Relaxed point defects in ZnGeP2 (I-42d)

Each is one defect in a periodic cell, named by the atoms that it adds and removes. Nearby atoms may have rearranged, and its site needn't be the most stable one. Unless it was free, the lattice is the bulk crystal's, which may come from another functional.

Mn in place of one Ge atom (Ge11MnP24Zn12, charge -1, atomic moments summing to 3.6 μB), loosely relaxed in r2SCAN:
48
Lattice="2.7233 -8.1698 -5.3642 2.7233 8.1698 -5.3642 8.1698 -2.7233 5.3642" pbc="T T T"
Zn 5.445 -0.002 -10.719
Zn 5.451 -2.738 -8.072
Ge 8.157 -0.022 -8.063
P 6.759 -1.32 -6.757
P 4.119 1.315 -6.759
P 4.086 -4.108 -6.708
Ge 5.457 -5.447 -5.374
Zn 8.103 -2.688 -5.365
Mn 5.441 0 -5.361
Ge 10.876 0.001 -5.371
Zn 2.773 2.688 -5.368
Ge 5.456 5.426 -5.361
Zn 2.736 -2.713 -5.344
Zn 8.175 2.694 -5.31
P 4.109 -6.799 -4.039
P 6.774 -4.083 -4.008
P 12.219 -4.082 -4.023
P 4.128 -1.401 -4.016
P 9.515 -1.342 -4.037
P 6.771 1.38 -4.002
P 4.12 4.068 -4.02
Zn 2.706 -5.433 -2.706
Zn 8.171 -5.445 -2.679
Ge 5.398 -2.745 -2.66
Ge 10.878 -2.692 -2.696
Zn 2.75 -0.048 -2.682
Zn 8.154 0.031 -2.675
Ge 5.489 2.734 -2.67
Ge 10.895 2.717 -2.677
P 6.797 -6.834 -1.35
P 4.095 1.39 -1.352
P 9.536 -9.505 -1.341
P 4.087 -4.11 -1.311
P 9.538 -4.06 -1.346
P 1.362 -1.395 -1.323
P 6.811 -1.407 -1.346
P 9.541 1.377 -1.322
P 6.799 4.1 -1.309
Ge 8.178 -2.726 0.002
Zn 5.453 -0.007 -0.019
Ge 8.164 2.732 0.009
P 9.496 -6.799 1.322
P 4.078 -1.365 1.33
P 9.532 -1.378 1.349
P 6.827 1.354 1.338
P 6.838 -4.081 1.351
Zn 5.449 -2.72 2.686
Ge 8.185 -0.005 2.674

Mn in place of one Ge atom (Ge11MnP24Zn12, charge -3, atomic moments summing to 3.8 μB), loosely relaxed in r2SCAN:
48
Lattice="2.7233 -8.1698 -5.3642 2.7233 8.1698 -5.3642 8.1698 -2.7233 5.3642" pbc="T T T"
Zn 5.429 0.002 -10.691
Zn 5.496 -2.714 -8.068
Ge 8.156 -0.102 -8.052
Zn 5.397 2.708 -8.05
P 4.096 -4.096 -6.729
P 6.778 -1.348 -6.712
P 4.063 1.351 -6.728
Ge 5.426 -5.468 -5.364
Zn 8.108 -2.696 -5.405
Mn 5.431 0.01 -5.377
Ge 10.843 -0.016 -5.354
Zn 2.771 2.713 -5.388
Ge 5.47 5.413 -5.369
Zn 2.742 -2.699 -5.349
Zn 8.173 2.675 -5.31
P 4.105 -6.81 -4
P 6.758 -4.086 -4.028
P 12.2 -4.068 -3.993
P 4.103 -1.383 -4.003
P 9.458 -1.346 -4.041
P 6.79 1.371 -3.995
P 4.143 4.058 -4.014
Zn 8.159 -5.441 -2.689
Ge 5.375 -2.742 -2.679
Ge 10.87 -2.626 -2.687
Zn 2.743 -0.056 -2.669
Zn 8.156 0.059 -2.674
Ge 5.532 2.724 -2.677
Ge 10.901 2.701 -2.679
P 6.8 -6.848 -1.362
P 9.537 -4.048 -1.359
P 6.826 -1.403 -1.369
P 9.521 -9.502 -1.329
P 4.083 -4.138 -1.313
P 1.346 -1.388 -1.302
P 4.095 1.401 -1.345
P 9.544 1.386 -1.295
P 6.817 4.116 -1.303
Ge 8.179 -2.718 -0.008
Zn 5.48 -0.003 -0.04
Ge 8.178 2.745 -0.001
P 9.494 -6.801 1.303
P 6.857 -4.089 1.347
P 4.126 -1.376 1.285
P 9.547 -1.365 1.333
P 6.848 1.359 1.341
Zn 5.458 -2.72 2.671
Ge 8.19 -0.024 2.672

Mn in place of one Ge atom (Ge11MnP24Zn12, charge -2, atomic moments summing to 4.3 μB), relaxed in r2SCAN:
48
Lattice="2.7233 -8.1698 -5.3642 2.7233 8.1698 -5.3642 8.1698 -2.7233 5.3642" pbc="T T T"
Zn 5.448 0.009 -10.712
Zn 5.5 -2.704 -8.069
Ge 8.185 -0.048 -8.074
Zn 5.409 2.72 -8.052
P 6.838 -1.33 -6.758
P 4.102 -4.088 -6.718
P 4.05 1.358 -6.739
Ge 5.46 -5.44 -5.376
Zn 8.135 -2.695 -5.406
Mn 5.447 0.009 -5.383
Zn 2.747 2.721 -5.395
Zn 2.738 -2.7 -5.347
Zn 8.177 2.699 -5.317
P 9.507 -1.337 -4.061
P 4.124 -6.799 -4.026
P 6.786 -4.072 -4.025
P 12.223 -4.055 -4.003
P 4.108 -1.383 -4.007
P 6.798 1.381 -3.994
P 4.124 4.076 -4.041
Zn 8.175 -5.43 -2.689
Ge 5.396 -2.733 -2.691
Ge 10.877 -2.642 -2.698
Zn 2.749 -0.035 -2.685
Zn 8.175 0.05 -2.684
Ge 5.51 2.744 -2.7
P 6.805 -6.826 -1.368
P 9.548 -4.044 -1.359
P 6.826 -1.402 -1.369
P 4.103 1.412 -1.366
P 9.54 -9.491 -1.345
P 4.093 -4.105 -1.327
P 1.366 -1.382 -1.32
P 9.545 1.406 -1.324
P 6.818 4.095 -1.318
Zn 5.478 0.011 -0.051
Ge 8.149 -8.155 -0.014
Ge 2.747 -2.739 -0.008
Ge 8.188 -2.713 -0.012
Ge 8.19 2.761 -0.004
P 9.5 -6.793 1.316
P 6.852 -4.07 1.339
P 4.115 -1.356 1.294
P 9.53 -1.356 1.345
P 6.841 1.378 1.321
Ge 8.182 -5.438 2.681
Zn 5.457 -2.715 2.677
Ge 8.188 0.016 2.669

Mn in place of one Ge atom (Ge11MnP24Zn12, atomic moments summing to 3 μB), relaxed in r2SCAN:
48
Lattice="2.7233 -8.1698 -5.3642 2.7233 8.1698 -5.3642 8.1698 -2.7233 5.3642" pbc="T T T"
Zn 5.453 0 -10.719
Zn 5.443 -2.727 -8.06
Ge 8.159 -0.033 -8.013
Zn 5.442 2.709 -8.034
P 4.09 -4.112 -6.711
P 6.748 -1.344 -6.695
P 4.099 1.302 -6.692
Ge 5.442 -5.472 -5.375
Ge 10.873 -0.029 -5.363
Zn 2.748 2.732 -5.357
Zn 8.12 -2.719 -5.342
Mn 5.445 0.011 -5.316
P 4.107 -1.425 -4.081
P 4.112 -6.826 -4.004
P 6.77 -4.106 -4.019
P 12.217 -4.076 -4.022
P 9.521 -1.367 -4.02
P 6.779 1.418 -4.044
P 4.127 4.087 -4.02
Zn 8.164 -5.469 -2.688
Ge 5.423 -2.742 -2.687
Ge 10.882 -2.714 -2.665
Zn 2.751 -0.009 -2.726
Zn 8.16 0.027 -2.701
Ge 5.492 2.751 -2.672
P 1.379 -1.368 -1.352
P 6.805 -1.381 -1.368
P 4.098 1.388 -1.37
P 9.534 -9.519 -1.341
P 6.808 -6.836 -1.329
P 4.083 -4.088 -1.321
P 9.522 -4.086 -1.349
P 9.532 1.385 -1.341
P 6.805 4.115 -1.313
Zn 10.867 -5.491 0.006
Zn 5.49 -5.434 0.034
Ge 2.73 -2.716 -0.004
Ge 8.176 -2.717 -0.026
Zn 5.454 0.01 -0.021
Ge 8.163 2.734 -0.001
P 9.49 -6.837 1.348
P 6.858 -4.062 1.347
P 9.519 -1.359 1.319
P 4.071 -1.347 1.333
P 6.84 1.353 1.339
Ge 8.18 -5.447 2.687
Zn 5.447 -2.712 2.676
Ge 8.182 -0.013 2.682

Cr in place of one Ge atom (CrGe11P24Zn12, charge +2, atomic moments summing to 1.9 μB), loosely relaxed in r2SCAN:
48
Lattice="2.7233 -8.1698 -5.3642 2.7233 8.1698 -5.3642 8.1698 -2.7233 5.3642" pbc="T T T"
Zn 5.445 -2.735 -8.033
Zn 5.441 2.715 -8.029
P 4.091 -4.108 -6.7
P 6.802 -1.283 -6.679
P 4.082 1.306 -6.684
Zn 8.145 -2.765 -5.357
Cr 5.425 -0.018 -5.378
Zn 2.737 8.16 -5.352
Ge 5.448 -5.452 -5.338
P 9.538 -1.365 -4.063
P 6.716 1.335 -4.081
P 4.101 -6.814 -4.02
P 6.782 -4.088 -4.008
P 12.237 -4.06 -4.016
P 4.165 -1.357 -4.04
P 4.096 4.104 -4.03
Ge 5.468 -8.172 -2.678
Zn 8.179 -5.451 -2.691
Ge 5.435 -2.745 -2.654
Ge 10.873 -2.707 -2.67
Zn 2.719 -0.013 -2.698
Zn 8.163 -0.009 -2.702
Ge 5.439 2.721 -2.678
Ge 10.898 2.725 -2.671
Zn 8.176 5.44 -2.675
P 6.816 -1.383 -1.355
P 4.068 1.382 -1.356
P 9.512 1.388 -1.367
P 9.531 -9.519 -1.347
P 6.835 -6.825 -1.347
P 4.079 -4.092 -1.325
P 9.521 -4.069 -1.349
P 1.374 -1.378 -1.35
P 6.812 4.067 -1.349
Ge 8.183 -8.169 0.009
Zn 5.471 -5.469 0.001
Zn 10.879 -5.434 -0.003
Ge 2.734 -2.723 0.012
Ge 8.165 -2.728 0.009
Zn 5.451 -0.004 -0.012
Zn 10.885 0.02 -0.003
Ge 8.174 2.724 0.021
P 6.825 -4.098 1.339
P 4.086 -1.352 1.33
P 9.514 -1.353 1.329
P 6.825 1.353 1.323
P 9.529 -6.805 1.356
Ge 8.175 -0.007 2.696

Cr in place of one Ge atom (CrGe11P24Zn12, atomic moments summing to 1.9 μB), relaxed in r2SCAN:
48
Lattice="2.7233 -8.1698 -5.3642 2.7233 8.1698 -5.3642 8.1698 -2.7233 5.3642" pbc="T T T"
Zn 5.453 -0.003 -10.721
Zn 5.449 -2.719 -8.035
Zn 5.448 2.714 -8.034
P 4.086 -4.112 -6.699
P 6.81 -1.315 -6.692
P 4.082 1.317 -6.692
Ge 5.446 -5.452 -5.359
Zn 2.729 -2.714 -5.356
Zn 8.15 -2.734 -5.356
Cr 5.431 -0.013 -5.391
Zn 2.722 2.733 -5.36
Zn 8.173 2.691 -5.353
P 6.72 1.334 -4.056
P 4.108 -6.815 -4.015
P 6.785 -4.094 -4.01
P 12.23 -4.079 -4.017
P 9.535 -1.353 -4.042
P 4.153 -1.349 -4.04
P 4.101 4.096 -4.025
Ge 5.462 -8.185 -2.688
Zn 8.178 -5.449 -2.68
Ge 5.439 -2.736 -2.674
Ge 10.878 -2.707 -2.685
Zn 2.727 -0.011 -2.688
Zn 8.158 0.003 -2.697
Ge 5.439 2.729 -2.686
P 9.522 1.385 -1.353
P 9.539 -9.515 -1.341
P 6.817 -6.834 -1.341
P 4.087 -4.077 -1.327
P 9.533 -4.063 -1.339
P 1.365 -1.391 -1.34
P 6.81 -1.391 -1.344
P 4.082 1.385 -1.344
P 6.802 4.067 -1.342
Ge 8.176 -8.173 -0.005
Ge 2.73 -2.725 0.001
Ge 8.168 -2.727 -0.001
Zn 5.451 0.001 -0.012
Ge 8.168 2.73 0.005
P 6.826 -4.095 1.341
P 4.081 -1.364 1.335
P 9.513 -1.365 1.344
P 6.828 1.361 1.336
P 9.521 -6.814 1.351
Ge 8.174 -5.452 2.677
Zn 5.451 -2.726 2.682
Ge 8.171 0.001 2.679

Cr in place of one Ge atom (CrGe11P24Zn12, charge -2, atomic moments summing to 3.1 μB), relaxed in r2SCAN:
48
Lattice="2.7233 -8.1698 -5.3642 2.7233 8.1698 -5.3642 8.1698 -2.7233 5.3642" pbc="T T T"
Zn 5.438 -0.008 -10.709
Zn 5.466 -2.736 -8.077
Ge 8.148 -0.048 -8.064
P 6.742 -1.316 -6.761
P 4.116 1.318 -6.771
P 4.089 -4.107 -6.712
Ge 5.457 -5.448 -5.371
Zn 8.083 -2.668 -5.393
Cr 5.438 0.016 -5.355
Ge 10.856 0.004 -5.373
Zn 2.792 2.672 -5.387
Ge 5.46 5.415 -5.36
Zn 2.74 -2.71 -5.344
Zn 8.169 2.69 -5.302
P 4.11 -6.8 -4.034
P 6.778 -4.08 -4.011
P 12.212 -4.081 -4.011
P 4.118 -1.415 -4.001
P 9.494 -1.342 -4.044
P 6.795 1.384 -3.972
P 4.12 4.057 -4.024
Zn 2.691 -5.434 -2.71
Zn 8.17 -5.442 -2.678
Ge 5.387 -2.752 -2.664
Ge 10.875 -2.666 -2.7
Zn 2.757 -0.056 -2.678
Zn 8.161 0.04 -2.663
Ge 5.509 2.738 -2.674
Ge 10.894 2.713 -2.677
Zn 8.171 5.448 -2.676
P 6.786 -6.835 -1.358
P 6.818 -1.416 -1.351
P 4.101 1.399 -1.352
P 9.533 -9.503 -1.337
P 4.084 -4.124 -1.309
P 9.545 -4.055 -1.347
P 1.36 -1.397 -1.316
P 9.554 1.375 -1.302
P 6.795 4.109 -1.294
Ge 8.185 -2.728 0.004
Zn 5.462 -0.011 -0.029
Ge 8.171 2.741 0.002
P 9.486 -6.794 1.308
P 4.089 -1.368 1.318
P 6.83 1.358 1.333
P 6.841 -4.081 1.353
P 9.538 -1.376 1.352
Ge 8.186 -0.006 2.672

Cr in place of one Ge atom (CrGe11P24Zn12, charge -4, atomic moments summing to 3.2 μB), loosely relaxed in r2SCAN:
48
Lattice="2.7233 -8.1698 -5.3642 2.7233 8.1698 -5.3642 8.1698 -2.7233 5.3642" pbc="T T T"
Zn 5.488 -2.723 -8.086
Zn 5.398 2.717 -8.083
Ge 8.171 -0.09 -8.04
P 6.795 -1.359 -6.756
P 4.081 1.354 -6.773
P 4.095 -4.113 -6.748
Ge 5.422 -5.476 -5.37
Zn 2.746 -2.706 -5.363
Zn 8.1 -2.69 -5.404
Cr 5.43 -0.001 -5.379
Zn 2.811 2.713 -5.434
Zn 13.576 -2.72 -5.334
Ge 10.821 -0.04 -5.318
Zn 8.153 2.66 -5.294
P 4.104 -6.824 -4.007
P 6.754 -4.099 -4.028
P 12.183 -4.059 -3.983
P 4.094 -1.407 -3.993
P 9.392 -1.334 -3.996
P 6.793 1.351 -3.971
P 4.155 4.05 -4.029
Zn 8.162 -5.448 -2.676
Ge 5.365 -2.757 -2.683
Ge 10.847 -2.608 -2.689
Zn 2.759 -0.065 -2.663
Ge 5.549 2.73 -2.689
Zn 8.135 0.07 -2.606
P 9.537 -4.045 -1.358
P 4.101 1.411 -1.354
P 9.517 -9.47 -1.315
P 6.803 -6.848 -1.336
P 4.074 -4.147 -1.312
P 1.339 -1.386 -1.302
P 6.798 -1.422 -1.339
P 9.552 1.414 -1.278
P 6.818 4.127 -1.303
Ge 2.755 -2.746 0
Ge 8.2 -2.711 0.006
Zn 5.475 0.013 -0.033
Ge 8.167 2.755 0.012
P 9.485 -6.785 1.284
P 6.853 -4.085 1.345
P 4.136 -1.365 1.299
P 9.627 -1.367 1.298
P 6.849 1.373 1.343
Ge 8.21 -0.057 2.631
Ge 8.176 -5.462 2.667
Zn 5.475 -2.708 2.686

Cr in place of one Ge atom (CrGe11P24Zn12, charge -3, atomic moments summing to 3.6 μB), relaxed in r2SCAN:
48
Lattice="2.7233 -8.1698 -5.3642 2.7233 8.1698 -5.3642 8.1698 -2.7233 5.3642" pbc="T T T"
Zn 5.428 -0.005 -10.688
Zn 5.493 -2.721 -8.074
Ge 8.17 -0.083 -8.064
Zn 5.391 2.702 -8.045
P 6.801 -1.341 -6.764
P 4.097 -4.097 -6.711
P 4.054 1.341 -6.733
Ge 5.456 -5.452 -5.367
Zn 8.107 -2.678 -5.413
Cr 5.434 -0.006 -5.38
Ge 10.846 0.012 -5.367
Zn 2.761 2.693 -5.39
Ge 5.467 5.407 -5.365
Zn 2.744 -2.697 -5.335
Zn 8.144 2.66 -5.289
P 9.475 -1.336 -4.057
P 4.121 -6.811 -4.014
P 6.782 -4.075 -4.023
P 12.198 -4.067 -3.982
P 4.101 -1.381 -3.998
P 6.78 1.335 -3.974
P 4.125 4.052 -4.033
Zn 8.167 -5.437 -2.683
Ge 5.371 -2.745 -2.687
Ge 10.863 -2.628 -2.688
Zn 2.748 -0.054 -2.669
Zn 8.171 0.052 -2.66
Ge 5.528 2.729 -2.693
Ge 10.897 2.717 -2.673
P 6.787 -6.833 -1.365
P 9.544 -4.054 -1.352
P 6.826 -1.424 -1.364
P 4.1 1.406 -1.358
P 9.53 -9.495 -1.33
P 4.083 -4.137 -1.312
P 1.351 -1.393 -1.299
P 9.55 1.394 -1.296
P 6.81 4.101 -1.298
Zn 5.476 -0.006 -0.053
Ge 8.182 -2.731 0.001
Ge 8.181 2.756 0.001
P 9.492 -6.798 1.313
P 6.841 -4.09 1.347
P 4.12 -1.376 1.289
P 6.836 1.362 1.328
P 9.531 -1.371 1.356
Zn 5.455 -2.725 2.685
Ge 8.187 -0.001 2.677

Cr in place of one Ge atom (CrGe11P24Zn12, charge -1, atomic moments summing to 2.5 μB), relaxed in r2SCAN:
48
Lattice="2.7233 -8.1698 -5.3642 2.7233 8.1698 -5.3642 8.1698 -2.7233 5.3642" pbc="T T T"
Zn 5.452 -0.009 -10.717
Zn 5.459 -2.715 -8.035
Ge 8.149 -0.031 -8.027
Zn 5.425 2.694 -8.018
P 4.081 -4.123 -6.713
P 6.749 -1.306 -6.68
P 4.107 1.279 -6.676
Ge 5.448 -5.469 -5.381
Zn 8.109 -2.707 -5.364
Ge 10.867 -0.019 -5.36
Zn 2.76 2.718 -5.376
Cr 5.456 0.021 -5.267
P 4.085 -1.443 -4.091
P 4.107 -6.812 -4.017
P 6.775 -4.109 -4.02
P 12.226 -4.082 -4.011
P 9.514 -1.365 -4.025
P 6.823 1.446 -4.032
P 4.107 4.1 -4.023
Zn 8.17 -5.459 -2.69
Ge 5.401 -2.747 -2.706
Ge 10.884 -2.701 -2.671
Zn 2.757 -0.037 -2.726
Zn 8.155 0.03 -2.693
Ge 5.487 2.761 -2.693
P 6.795 -1.399 -1.368
P 4.101 1.39 -1.38
P 9.536 -9.511 -1.335
P 6.809 -6.839 -1.343
P 4.09 -4.091 -1.324
P 9.526 -4.075 -1.348
P 1.377 -1.386 -1.34
P 9.537 1.393 -1.334
P 6.8 4.104 -1.313
Zn 10.849 -5.503 0.002
Zn 5.504 -5.42 0.023
Ge 2.739 -2.73 0.001
Ge 8.182 -2.711 -0.022
Zn 5.445 -0.002 -0.025
Ge 8.169 2.742 0.003
P 6.862 -4.055 1.346
P 4.073 -1.354 1.34
P 9.526 -1.361 1.329
P 6.831 1.355 1.326
P 9.489 -6.846 1.353
Ge 8.18 -5.447 2.679
Zn 5.451 -2.717 2.684
Ge 8.175 -0.011 2.668

Cr in place of one Ge atom (CrGe11P24Zn12, charge +1, atomic moments summing to 1.2 μB), loosely relaxed in r2SCAN:
48
Lattice="2.7233 -8.1698 -5.3642 2.7233 8.1698 -5.3642 8.1698 -2.7233 5.3642" pbc="T T T"
Zn 5.438 -2.733 -8.032
Zn 5.446 2.715 -8.029
P 4.081 -4.112 -6.695
P 6.8 -1.278 -6.676
P 4.082 1.298 -6.684
Ge 5.441 -5.453 -5.353
Zn 8.144 -2.76 -5.351
Cr 5.424 -0.019 -5.382
P 9.538 -1.35 -4.063
P 6.706 1.33 -4.079
P 4.101 -6.811 -4.014
P 6.774 -4.093 -4.008
P 12.236 -4.065 -4.012
P 4.172 -1.345 -4.041
P 4.099 4.104 -4.022
Ge 5.468 -8.174 -2.691
Zn 8.179 -5.453 -2.693
Ge 5.439 -2.745 -2.66
Ge 10.871 -2.706 -2.687
Zn 2.717 -0.008 -2.689
Zn 8.168 -0.01 -2.7
Ge 5.435 2.722 -2.683
Zn 8.177 5.443 -2.676
P 9.516 1.39 -1.359
P 9.542 -9.519 -1.342
P 6.827 -6.829 -1.344
P 4.085 -4.086 -1.317
P 9.523 -4.064 -1.348
P 1.372 -1.389 -1.342
P 6.81 -1.384 -1.347
P 4.076 1.384 -1.345
P 6.805 4.066 -1.343
Ge 8.189 -8.169 -0.012
Zn 5.476 -5.474 0.003
Zn 10.878 -5.433 -0.006
Ge 2.737 -2.723 0.007
Ge 8.168 -2.73 -0.003
Zn 0.015 -0.005 0.007
Zn 5.45 -0.005 -0.013
Zn 10.89 0.016 0.002
Ge 8.173 2.726 0.015
P 6.826 -4.092 1.346
P 4.086 -1.36 1.341
P 9.514 -1.362 1.333
P 6.826 1.358 1.33
P 9.526 -6.81 1.36
Ge 8.177 -5.448 2.683
Ge 8.175 -0.007 2.68

Tl in place of one Zn atom (Ge12P24TlZn11, charge +1), relaxed in r2SCAN:
48
Lattice="2.7233 -8.1698 -5.3642 2.7233 8.1698 -5.3642 8.1698 -2.7233 5.3642" pbc="T T T"
Tl 5.45 -0.003 -10.714
Zn 5.469 -2.766 -8.011
Ge 8.207 -0.021 -8.007
Zn 5.413 2.761 -8.001
P 4.074 -4.113 -6.687
P 6.806 -1.343 -6.706
P 4.083 1.337 -6.7
Ge 5.49 -5.415 -5.382
Zn 2.725 -2.712 -5.361
Zn 8.174 -2.712 -5.365
Ge 5.451 -0.001 -5.371
Ge 10.865 0.027 -5.354
Zn 8.168 2.721 -5.36
Ge 5.472 5.41 -5.357
P 6.801 -4.06 -4.022
P 4.119 -1.363 -4.036
P 9.55 -1.36 -4.026
P 6.786 1.362 -4.031
P 4.102 4.076 -4.026
P 4.215 -6.693 -3.905
P 12.116 -4.202 -3.915
Zn 8.169 -5.435 -2.691
Ge 5.451 -2.715 -2.684
Zn 2.757 0.033 -2.733
Zn 8.163 0 -2.695
Ge 5.447 2.715 -2.694
Ge 10.865 2.689 -2.717
Zn 8.123 5.412 -2.728
Ge 10.851 -2.708 -2.644
P 9.421 -9.424 -1.457
P 1.467 -1.479 -1.458
P 6.813 -6.806 -1.332
P 4.104 -4.067 -1.336
P 9.512 -4.07 -1.324
P 6.809 -1.376 -1.346
P 4.087 1.38 -1.348
P 9.524 1.37 -1.345
P 6.79 4.069 -1.348
Ge 8.154 -2.721 -0.007
Zn 5.445 -0.007 -0.016
Zn 10.893 0 -0.004
Ge 8.121 2.689 -0.038
P 9.513 -6.81 1.33
P 6.823 -4.086 1.335
P 4.054 -1.352 1.321
P 9.503 -1.36 1.327
P 6.802 1.357 1.33
Ge 8.187 0.027 2.64

Tl in place of one Zn atom (Ge12P24TlZn11, charge -1), loosely relaxed in r2SCAN:
48
Lattice="2.7233 -8.1698 -5.3642 2.7233 8.1698 -5.3642 8.1698 -2.7233 5.3642" pbc="T T T"
Zn 5.501 -2.779 -7.992
Zn 5.502 2.682 -8.023
P 4.117 -4.161 -6.663
P 6.859 -1.342 -6.689
P 4.12 1.298 -6.694
Zn 2.749 -2.752 -5.361
Zn 2.762 2.698 -5.367
Ge 5.479 -5.483 -5.305
Zn 8.205 -2.714 -5.337
Ge 5.486 -0.024 -5.342
Zn 8.093 2.759 -5.31
P 4.183 -6.824 -3.953
P 6.827 -4.082 -4.005
P 4.133 -1.387 -4.015
P 9.593 -1.382 -3.991
P 6.805 1.336 -3.967
P 4.128 4.062 -4.019
P 12.212 -4.203 -3.913
Ge 5.51 -8.153 -2.65
Zn 8.167 -5.478 -2.655
Ge 5.464 -2.752 -2.666
Ge 10.908 -2.782 -2.65
Zn 2.762 -0.032 -2.675
Ge 5.46 2.713 -2.657
Zn 8.18 5.356 -2.703
Zn 8.203 -0.039 -2.644
P 8.855 -8.831 -2.054
P 1.399 -1.446 -1.385
P 6.725 -6.734 -1.27
P 4.071 -4.058 -1.313
P 9.53 -4.089 -1.311
P 6.819 -1.407 -1.315
P 4.1 1.368 -1.324
P 9.564 1.373 -1.332
P 6.829 4.068 -1.326
Tl 10.504 -10.58 -0.313
Ge 8.116 -8.106 0.003
Ge 2.706 -2.709 -0.012
Ge 8.182 -2.748 0.027
Zn 5.45 -0.024 0.007
Ge 8.173 2.707 0.009
P 9.567 -6.874 1.333
P 4.07 -1.39 1.335
P 6.826 1.365 1.315
P 6.863 -4.128 1.365
P 9.558 -1.394 1.35
Ge 8.219 0.023 2.619
Ge 8.233 -5.512 2.66

Tl in place of one Zn atom (Ge12P24TlZn11, charge -3), relaxed in r2SCAN:
48
Lattice="2.7233 -8.1698 -5.3642 2.7233 8.1698 -5.3642 8.1698 -2.7233 5.3642" pbc="T T T"
Zn 5.388 -2.782 -8.087
Ge 8.212 0.023 -7.909
Zn 5.25 2.719 -7.874
P 4.075 -4.129 -6.7
P 6.781 -1.398 -6.739
P 3.957 1.242 -6.675
Zn 2.741 -2.755 -5.382
Zn 8.163 -2.761 -5.41
Ge 5.442 -0.042 -5.415
Ge 5.314 -5.64 -5.226
Tl 3.194 -7.716 -4.847
P 6.834 1.36 -4.188
P 12.155 -4.155 -4.077
P 6.793 -4.086 -4.083
P 9.583 -1.414 -4.074
P 4.112 4.093 -4.094
P 4.097 -1.364 -4.042
Zn 8.178 -0.008 -2.787
Ge 5.487 2.674 -2.808
P 4.691 -6.027 -2.727
Zn 8.149 -5.462 -2.725
Ge 10.83 -2.838 -2.71
Ge 5.445 -2.743 -2.722
Zn 2.741 0.028 -2.687
P 9.584 -9.588 -1.41
P 6.806 -1.358 -1.396
P 1.287 -1.333 -1.399
P 9.516 1.389 -1.421
P 4.113 1.464 -1.422
P 6.801 4.052 -1.433
P 7.039 -6.963 -1.262
P 9.479 -4.112 -1.317
P 4.034 -3.936 -1.271
Zn 5.45 -5.545 -0.26
Zn 5.385 0.004 -0.093
Ge 8.114 2.693 -0.059
Ge 8.334 -8.287 0.007
Ge 8.137 -2.709 -0.034
Ge 2.66 -2.586 -0.038
Zn 10.835 0.016 -0.018
P 6.763 -4.122 1.223
P 4.003 -1.289 1.335
P 9.469 -1.344 1.331
P 6.763 1.335 1.279
P 9.559 -6.85 1.37
Ge 8.158 -5.421 2.599
Zn 5.427 -2.715 2.593
Ge 8.125 0.034 2.668

Tl in place of one Zn atom (Ge12P24TlZn11, charge -2, atomic moments summing to 0.5 μB), loosely relaxed in r2SCAN:
48
Lattice="2.7233 -8.1698 -5.3642 2.7233 8.1698 -5.3642 8.1698 -2.7233 5.3642" pbc="T T T"
Zn 5.399 -2.766 -8.083
Ge 8.186 0.037 -7.982
Zn 5.274 2.691 -7.944
P 6.78 -1.36 -6.756
P 4.064 -4.119 -6.706
P 3.985 1.26 -6.682
Zn 2.733 -2.745 -5.365
Zn 8.194 -2.689 -5.43
Ge 5.442 -0.035 -5.399
Ge 5.394 -5.517 -5.308
Tl 3.145 -7.758 -4.988
P 12.167 -4.147 -4.063
P 6.848 -4.029 -4.11
P 9.578 -1.377 -4.06
P 6.811 1.342 -4.107
P 4.105 4.073 -4.068
P 4.11 -1.377 -4.031
P 4.718 -6.011 -3.059
Ge 5.454 2.678 -2.757
Zn 8.142 -5.44 -2.719
Ge 5.463 -2.764 -2.715
Ge 10.845 -2.81 -2.715
Zn 2.731 -0.011 -2.688
Zn 8.167 -0.025 -2.732
P 9.493 -9.523 -1.422
P 1.35 -1.43 -1.4
P 6.797 -1.385 -1.361
P 4.096 1.403 -1.385
P 9.51 1.369 -1.38
P 6.79 4.047 -1.407
P 6.901 -6.871 -1.285
P 4.079 -4.063 -1.315
P 9.499 -4.1 -1.325
Zn 5.469 -5.481 -0.067
Ge 8.245 -8.207 -0.013
Ge 2.714 -2.693 -0.039
Ge 8.147 -2.728 -0.016
Zn 5.404 -0.018 -0.045
Zn 10.841 -0.01 0.004
Ge 8.12 2.701 -0.04
P 6.801 -4.1 1.308
P 3.999 -1.327 1.321
P 6.769 1.343 1.3
P 9.535 -6.848 1.35
P 9.474 -1.368 1.355
Ge 8.164 -5.467 2.635
Zn 5.402 -2.72 2.616
Ge 8.118 0.02 2.665

Tl in place of one Zn atom (Ge12P24TlZn11, atomic moments summing to 0.4 μB), loosely relaxed in r2SCAN:
48
Lattice="2.7233 -8.1698 -5.3642 2.7233 8.1698 -5.3642 8.1698 -2.7233 5.3642" pbc="T T T"
Zn 5.493 -2.769 -8.002
Zn 5.422 2.748 -8.005
P 4.086 -4.107 -6.677
P 6.83 -1.329 -6.717
P 4.081 1.332 -6.699
Ge 5.479 -5.431 -5.355
Zn 8.177 -2.701 -5.364
Ge 5.45 -0.014 -5.373
Zn 8.161 2.704 -5.351
P 6.814 -4.058 -4.019
P 4.101 -1.356 -4.024
P 9.563 -1.352 -4.034
P 6.779 1.355 -4.016
P 4.103 4.08 -4.042
P 4.188 -6.715 -3.917
P 12.103 -4.23 -3.865
Ge 5.487 -8.171 -2.671
Zn 8.173 -5.438 -2.68
Ge 5.439 -2.722 -2.685
Zn 8.173 -0.003 -2.689
Zn 2.765 0.059 -2.733
Ge 5.44 2.725 -2.694
Zn 8.122 5.42 -2.725
Ge 10.851 -2.718 -2.649
P 9.396 -9.382 -1.488
P 1.517 -1.5 -1.495
P 6.804 -6.804 -1.327
P 4.111 -4.086 -1.323
P 9.509 -4.056 -1.314
P 6.803 -1.379 -1.347
P 4.092 1.39 -1.337
P 9.531 1.386 -1.344
P 6.79 4.077 -1.344
Ge 8.16 -8.13 -0.01
Zn 10.891 -5.432 -0.002
Ge 2.757 -2.75 -0.012
Ge 8.138 -2.723 0.013
Zn 5.442 -0.015 -0.024
Zn 10.89 -0.002 -0.01
Ge 8.115 2.699 -0.017
Tl 10.852 5.398 -0.038
P 9.525 -6.819 1.327
P 4.066 -1.359 1.309
P 9.495 -1.344 1.34
P 6.786 1.35 1.328
P 6.813 -4.096 1.359
Ge 8.17 -5.481 2.644
Ge 8.174 0.051 2.65
